Relaxed structures: Pnma SrSnO3(010) on C2/c Li3TaO4(001)

1 cell of SrSnO3(010) on 1 of Li3TaO4(001), with [001] along [1-10]; the film is strained by +4.6% and +4.2% in the plane and −2.6% along its normal. The learned potential PET-MAD placed the film on the substrate, for up to three pairs of terminations. DFT then relaxed up to 6 Å on each side of the interface, with the rest of the substrate held and the rest of the film rigid, and the same atoms of each slab alone.

The interface (30 Li, 70 O, 10 Sn, 10 Sr and 10 Ta atoms), relaxed in r2SCAN+rVV10:
130
Lattice="5.9714 0 0 -0.0198 5.9714 0 0 0 51.84" pbc="T T F"
O 5.022 3.635 6.509
O 2.512 0.967 6.553
Li 0.892 2.075 6.713
Li 0.328 5.115 6.79
Li 3.65 5.215 6.76
O 5.27 0.812 6.918
Ta 3.943 2.138 6.982
O 2.321 3.66 6.996
Li 2.145 0.743 8.834
Li 5.519 0.715 8.934
O 3.717 2.321 8.864
Ta 2.016 3.764 8.893
O 0.756 5.145 8.852
O 0.841 2.291 8.988
O 3.627 5.139 9.024
Li 5.196 3.753 9.078
O 5.167 0.674 10.931
Li 3.7 2.259 10.93
O 2.339 3.819 10.89
O 2.316 0.697 11.046
Li 0.757 1.998 10.977
Ta 3.711 5.429 10.987
O 5.144 3.833 11.086
Li 0.726 5.319 11.095
Li 2.231 1.005 13.048
O 0.669 2.297 12.993
Ta 5.217 3.532 13.04
Li 2.236 3.648 12.96
O 3.798 5.127 12.95
Li 5.233 0.734 13.143
O 3.792 2.3 13.096
O 0.639 5.145 13.139
O 2.183 0.684 15.049
O 5.298 3.829 15.006
Li 3.733 5.22 15.002
Li 3.472 2.25 15.097
Ta 0.935 5.227 15.105
O 5.327 0.669 15.195
Li 0.829 2.236 15.185
O 2.175 3.807 15.152
O 3.781 2.169 17.108
Li 5.127 3.74 17.075
O 0.63 5.307 17.066
Ta 5.021 0.749 17.156
Li 2.484 3.726 17.163
O 3.774 5.292 17.212
Li 2.223 0.756 17.259
O 0.658 2.147 17.254
O 5.318 0.831 19.122
Li 0.723 5.242 19.117
Ta 0.74 2.444 19.22
O 2.164 3.676 19.164
Li 3.725 4.971 19.213
O 2.158 0.849 19.31
Li 3.72 2.328 19.301
O 5.287 3.679 19.267
Li 5.229 0.66 21.176
O 0.812 2.142 21.179
O 3.641 5.28 21.232
Ta 2.24 0.549 21.273
Li 5.203 3.97 21.274
O 0.796 5.289 21.325
O 3.621 2.16 21.372
Li 2.24 3.716 21.352
O 2.317 0.847 23.231
Li 0.75 2.22 23.215
O 5.144 3.66 23.273
Li 0.499 5.215 23.328
Li 3.836 5.22 23.334
O 5.17 0.811 23.407
Ta 3.928 2.226 23.361
O 2.301 3.66 23.458
O 3.604 2.325 25.271
O 0.788 5.153 25.279
Li 5.412 0.593 25.404
Ta 2.092 3.848 25.405
Li 2.268 0.803 25.581
O 3.635 5.136 25.648
O 0.782 2.331 25.659
Li 5.153 3.7 25.66
O 2.222 3.731 27.422
O 2.249 0.75 27.678
Sn 0.709 2.171 27.721
Sn 3.747 5.285 27.717
O 5.206 3.721 27.807
O 5.242 0.722 27.91
Sr 3.7 2.334 29.537
O 1.137 2.436 29.638
O 3.309 4.979 29.633
Sr 0.751 5.159 29.556
O 5.078 0.863 31.232
O 5.335 3.854 31.34
Sn 0.715 2.211 31.586
Sn 3.72 5.186 31.587
O 2.087 0.599 31.794
O 2.347 3.591 31.924
Sr 3.688 2.058 33.543
O 0.273 2.326 33.543
Sr 0.748 5.052 33.542
O 4.152 5.348 33.542
O 2.061 0.577 35.233
O 2.384 3.562 35.214
Sn 0.727 2.233 35.511
Sn 3.705 5.218 35.511
O 5.045 0.901 35.811
O 5.368 3.891 35.788
O 1.181 2.143 37.479
Sr 3.733 2.405 37.479
O 3.254 5.088 37.479
Sr 0.693 5.386 37.48
O 5.048 0.9 39.15
O 5.367 3.892 39.17
Sn 0.727 2.233 39.448
Sn 3.705 5.218 39.447
O 2.062 0.579 39.725
O 2.381 3.564 39.747
Sr 3.687 2.048 41.368
O 0.263 2.35 41.414
Sr 0.744 5.032 41.368
O 4.167 5.356 41.414
O 2.045 0.565 43.062
O 2.402 3.549 43.055
Sn 0.71 2.26 43.39
Sn 3.722 5.246 43.389
O 5.406 3.939 43.643
O 5.007 0.953 43.656
Sr 3.563 2.488 45.09
Sr 0.868 5.472 45.092
O 1.133 2.083 45.338
O 3.305 5.061 45.337

The strained slab of Pnma SrSnO3(010) alone (30 O, 10 Sn and 10 Sr atoms), relaxed in r2SCAN+rVV10:
50
Lattice="5.9714 0 0 -0.0198 5.9714 0 0 0 32" pbc="T T F"
O 2.23 3.732 7.089
O 2.226 0.749 7.162
Sn 0.769 2.265 7.252
Sn 3.671 5.243 7.253
O 5.204 0.768 7.446
O 5.22 3.755 7.437
Sr 3.705 2.32 9.094
Sr 0.732 5.29 9.103
O 1.119 2.223 9.199
O 3.319 5.113 9.198
O 5.057 0.889 10.839
O 5.36 3.879 10.874
Sn 0.712 2.22 11.161
Sn 3.723 5.202 11.161
O 2.079 0.594 11.411
O 2.363 3.583 11.448
Sr 3.689 2.061 13.117
O 0.273 2.329 13.117
Sr 0.749 5.054 13.117
O 4.153 5.35 13.116
O 2.061 0.58 14.807
O 2.384 3.564 14.789
Sn 0.728 2.236 15.085
Sn 3.706 5.22 15.085
O 5.045 0.904 15.385
O 5.369 3.893 15.363
O 1.182 2.146 17.054
Sr 3.733 2.408 17.053
O 3.255 5.091 17.054
Sr 0.693 5.388 17.054
O 5.049 0.902 18.725
O 5.368 3.894 18.744
Sn 0.728 2.235 19.022
Sn 3.706 5.22 19.021
O 2.063 0.582 19.3
O 2.381 3.566 19.321
Sr 3.687 2.051 20.943
Sr 0.745 5.035 20.942
O 0.264 2.353 20.989
O 4.168 5.358 20.988
O 2.045 0.568 22.636
O 2.402 3.551 22.629
Sn 0.711 2.262 22.964
Sn 3.723 5.248 22.963
O 5.008 0.955 23.231
O 5.406 3.942 23.217
Sr 3.564 2.49 24.665
Sr 0.869 5.474 24.666
O 1.133 2.085 24.912
O 3.305 5.064 24.911

The interface (30 Li, 70 O, 10 Sn, 10 Sr and 10 Ta atoms), relaxed in r2SCAN+rVV10:
130
Lattice="5.9714 0 0 -0.0198 5.9714 0 0 0 53.76" pbc="T T F"
O 0.967 1.978 7.529
O 3.631 5.465 7.454
Li 5.227 0.831 7.659
Li 2.076 3.593 7.749
Li 5.08 4.143 7.759
Ta 2.146 0.547 7.949
O 0.797 5.197 7.892
O 3.642 2.212 7.969
O 2.333 0.769 9.832
Li 0.748 2.277 9.781
O 5.16 3.726 9.828
O 5.179 0.869 9.949
Ta 3.948 2.307 9.865
Li 0.451 5.229 9.903
O 2.318 3.642 9.997
Li 3.829 5.284 10.075
Li 2.15 0.758 11.901
O 3.622 2.334 11.861
O 0.794 5.15 11.906
Li 5.468 0.767 11.953
O 0.797 2.309 12.023
Ta 2.029 3.725 11.958
Li 5.204 3.742 12.071
O 3.643 5.137 12.062
Li 3.721 2.259 13.919
O 2.324 3.819 13.923
O 5.162 0.693 13.966
Li 0.752 1.988 14.014
Ta 3.718 5.433 14.022
O 2.313 0.696 14.069
O 5.136 3.837 14.112
Li 0.727 5.316 14.102
O 0.669 2.297 16.026
Li 2.236 3.648 15.992
O 3.798 5.127 15.983
Li 2.231 1.005 16.08
O 3.792 2.3 16.129
Ta 5.217 3.532 16.073
Li 5.233 0.734 16.176
O 0.639 5.145 16.172
O 5.298 3.829 18.039
Li 3.733 5.22 18.034
O 2.183 0.684 18.081
Li 3.472 2.25 18.13
Ta 0.935 5.227 18.137
O 5.327 0.669 18.227
Li 0.829 2.236 18.218
O 2.175 3.807 18.184
O 3.781 2.169 20.141
Li 5.127 3.74 20.108
O 0.63 5.307 20.098
Ta 5.021 0.749 20.188
Li 2.484 3.726 20.196
O 3.774 5.292 20.244
Li 2.223 0.756 20.291
O 0.658 2.147 20.287
O 5.314 0.828 22.154
O 2.161 3.68 22.207
Li 0.726 5.242 22.153
O 2.158 0.861 22.348
Li 3.719 2.326 22.323
Ta 0.742 2.441 22.253
O 5.288 3.675 22.3
Li 3.718 4.988 22.251
Li 5.22 0.651 24.187
O 0.817 2.142 24.211
Ta 2.221 0.552 24.333
Li 2.205 3.739 24.328
Li 5.186 3.981 24.305
O 3.629 5.295 24.252
O 3.653 2.173 24.436
O 0.789 5.28 24.382
O 2.321 0.865 26.246
O 5.149 3.675 26.256
Ta 3.855 2.361 26.388
Li 0.547 5.083 26.379
Li 0.797 2.208 26.549
O 5.138 0.82 26.629
O 2.335 3.681 26.622
Li 3.685 5.279 26.61
O 3.723 2.239 28.401
O 0.738 2.24 28.633
Sn 5.282 0.711 28.691
Sn 2.152 3.764 28.687
O 3.705 5.231 28.785
O 0.714 5.214 28.881
Sr 2.292 0.772 30.515
Sr 5.102 3.712 30.521
O 5.046 1.153 30.611
O 2.452 3.327 30.606
O 0.602 5.081 32.224
O 3.585 5.356 32.29
Sn 5.245 0.727 32.559
Sn 2.258 3.741 32.56
O 0.884 2.095 32.784
O 3.862 2.368 32.883
O 5.096 0.291 34.515
Sr 2.413 0.766 34.516
Sr 5.381 3.697 34.516
O 2.133 4.181 34.516
O 0.905 2.066 36.188
O 3.888 2.399 36.206
Sn 5.225 0.739 36.484
Sn 2.228 3.727 36.484
O 0.566 5.052 36.762
O 3.554 5.385 36.784
Sr 2.066 0.721 38.452
O 5.353 1.19 38.453
O 2.319 3.273 38.452
Sr 5.046 3.751 38.453
O 0.565 5.052 40.143
O 3.556 5.382 40.123
Sn 5.224 0.739 40.42
Sn 2.228 3.727 40.421
O 0.903 2.069 40.72
O 3.886 2.397 40.699
Sr 2.423 0.768 42.342
Sr 5.4 3.7 42.341
O 5.088 0.277 42.387
O 2.109 4.19 42.388
O 0.918 2.048 44.028
O 3.9 2.415 44.035
Sn 5.197 0.722 44.362
Sn 2.201 3.743 44.363
O 0.518 5.014 44.616
O 3.503 5.422 44.63
Sr 1.983 0.89 46.064
Sr 4.961 3.575 46.065
O 5.38 1.14 46.31
O 2.38 3.322 46.311

The interface (30 Li, 70 O, 10 Sn, 10 Sr and 10 Ta atoms), relaxed in r2SCAN+rVV10:
130
Lattice="5.9714 0 0 -0.0198 5.9714 0 0 0 53.76" pbc="T T F"
O 5.022 3.635 7.407
O 2.512 0.967 7.451
Li 0.892 2.075 7.611
Li 0.328 5.115 7.688
Li 3.65 5.215 7.658
O 5.27 0.812 7.816
Ta 3.943 2.138 7.88
O 2.321 3.66 7.894
Li 2.145 0.743 9.732
O 0.756 5.145 9.75
Li 5.519 0.715 9.832
O 3.717 2.321 9.762
Ta 2.016 3.764 9.791
O 0.841 2.291 9.886
O 3.627 5.139 9.922
Li 5.196 3.753 9.976
O 5.167 0.674 11.829
Li 3.7 2.259 11.828
O 2.339 3.819 11.788
O 2.316 0.697 11.944
Li 0.757 1.998 11.875
Ta 3.711 5.429 11.885
O 5.144 3.833 11.984
Li 0.726 5.319 11.993
O 3.798 5.127 13.848
Li 2.231 1.005 13.946
O 0.669 2.297 13.891
Ta 5.217 3.532 13.938
Li 2.236 3.648 13.858
Li 5.233 0.734 14.041
O 3.792 2.3 13.994
O 0.639 5.145 14.037
O 2.183 0.684 15.947
O 5.298 3.829 15.904
Li 3.733 5.22 15.9
Li 3.472 2.25 15.995
O 2.175 3.807 16.05
Ta 0.935 5.227 16.003
O 5.327 0.669 16.093
Li 0.829 2.236 16.083
O 3.781 2.169 18.006
Li 5.127 3.74 17.973
O 0.63 5.307 17.964
Ta 5.021 0.749 18.053
Li 2.484 3.726 18.061
O 3.774 5.292 18.11
Li 2.223 0.756 18.157
O 0.658 2.147 18.152
O 5.318 0.831 20.019
Li 0.723 5.242 20.015
Ta 0.74 2.444 20.118
O 2.164 3.676 20.062
Li 3.725 4.971 20.11
O 2.158 0.849 20.208
Li 3.72 2.328 20.198
O 5.287 3.679 20.165
Li 5.226 0.66 22.121
O 0.817 2.147 22.075
O 3.635 5.266 22.129
Ta 2.243 0.54 22.155
Li 5.199 3.951 22.198
O 0.799 5.276 22.229
O 3.619 2.132 22.332
Li 2.264 3.704 22.283
O 2.241 0.823 24.112
Li 0.767 2.403 24.175
O 5.154 3.612 24.196
Li 0.585 5.317 24.188
O 5.136 0.75 24.333
Ta 3.909 2.17 24.327
Li 3.794 5.13 24.321
O 2.39 3.666 24.485
Li 1.711 0.947 25.861
Li 5.522 4.008 25.984
O 3.463 2.004 26.239
O 0.752 2.501 26.41
Ta 2.236 3.764 26.541
O 1.045 5.255 26.521
O 3.914 4.768 26.662
Li 4.884 0.62 26.789
O 2.312 3.366 28.501
Sr 1.87 0.792 28.644
O 5.274 1.094 28.578
Sr 5.003 3.57 28.682
O 0.492 5.007 30.229
O 3.419 5.392 30.243
Sn 5.112 0.703 30.487
Sn 2.158 3.735 30.521
O 0.85 2.082 30.769
O 3.801 2.418 30.793
O 5.03 0.293 32.459
Sr 2.325 0.768 32.478
Sr 5.324 3.695 32.486
O 2.024 4.191 32.487
O 0.826 2.069 34.136
O 3.809 2.402 34.154
Sn 5.145 0.742 34.432
Sn 2.148 3.73 34.432
O 0.486 5.055 34.71
O 3.475 5.388 34.732
Sr 1.986 0.723 36.4
O 5.273 1.193 36.401
O 2.24 3.276 36.4
Sr 4.967 3.754 36.401
O 0.486 5.055 38.091
O 3.476 5.385 38.072
Sn 5.145 0.742 38.368
Sn 2.149 3.73 38.369
O 3.807 2.4 38.647
O 0.823 2.072 38.668
O 5.016 0.294 40.337
Sr 2.333 0.769 40.338
Sr 5.301 3.699 40.337
O 2.054 4.184 40.338
O 0.826 2.069 42.009
O 3.809 2.402 42.028
Sn 5.161 0.724 42.296
Sn 2.163 3.743 42.295
O 0.475 5.037 42.571
O 3.463 5.403 42.606
O 5.246 1.126 44.256
O 2.185 3.343 44.256
Sr 2.075 0.766 44.372
Sr 5.056 3.706 44.364
O 0.629 5.211 46.025
O 3.619 5.224 46.021
Sn 5.121 0.771 46.208
Sn 2.119 3.695 46.21
O 3.635 2.23 46.298
O 0.655 2.229 46.359

The strained slab of Pnma SrSnO3(010) alone (30 O, 10 Sn and 10 Sr atoms), relaxed in r2SCAN+rVV10:
50
Lattice="5.9714 0 0 -0.0198 5.9714 0 0 0 32" pbc="T T F"
O 5.304 1.164 7.097
O 2.306 3.326 7.096
Sr 1.889 0.905 7.341
Sr 4.868 3.586 7.34
O 0.429 5.025 8.786
O 3.413 5.437 8.776
Sn 5.106 0.736 9.039
Sn 2.111 3.756 9.038
O 0.825 2.068 9.379
O 3.809 2.422 9.374
O 5.003 0.292 11.02
O 2.022 4.202 11.02
Sr 2.336 0.781 11.058
Sr 5.312 3.712 11.059
O 0.818 2.079 12.685
O 3.801 2.412 12.704
Sn 5.138 0.753 12.982
Sn 2.141 3.741 12.982
O 0.479 5.065 13.259
O 3.468 5.399 13.282
Sr 1.979 0.734 14.95
O 5.266 1.204 14.95
O 2.233 3.287 14.95
Sr 4.96 3.764 14.951
O 0.478 5.066 16.641
O 3.469 5.395 16.621
Sn 5.138 0.753 16.918
Sn 2.141 3.74 16.919
O 0.816 2.083 17.218
O 3.8 2.411 17.197
O 5.009 0.305 18.886
Sr 2.326 0.78 18.887
Sr 5.294 3.71 18.887
O 2.046 4.194 18.887
O 0.818 2.079 20.559
O 3.801 2.412 20.577
Sn 5.154 0.735 20.846
Sn 2.155 3.753 20.845
O 0.468 5.048 21.121
O 3.456 5.413 21.156
O 5.238 1.137 22.805
O 2.177 3.354 22.805
Sr 2.068 0.777 22.922
Sr 5.049 3.717 22.914
O 0.622 5.222 24.574
O 3.611 5.234 24.571
Sn 5.114 0.782 24.758
O 3.627 2.241 24.848
Sn 2.112 3.706 24.76
O 0.648 2.24 24.909
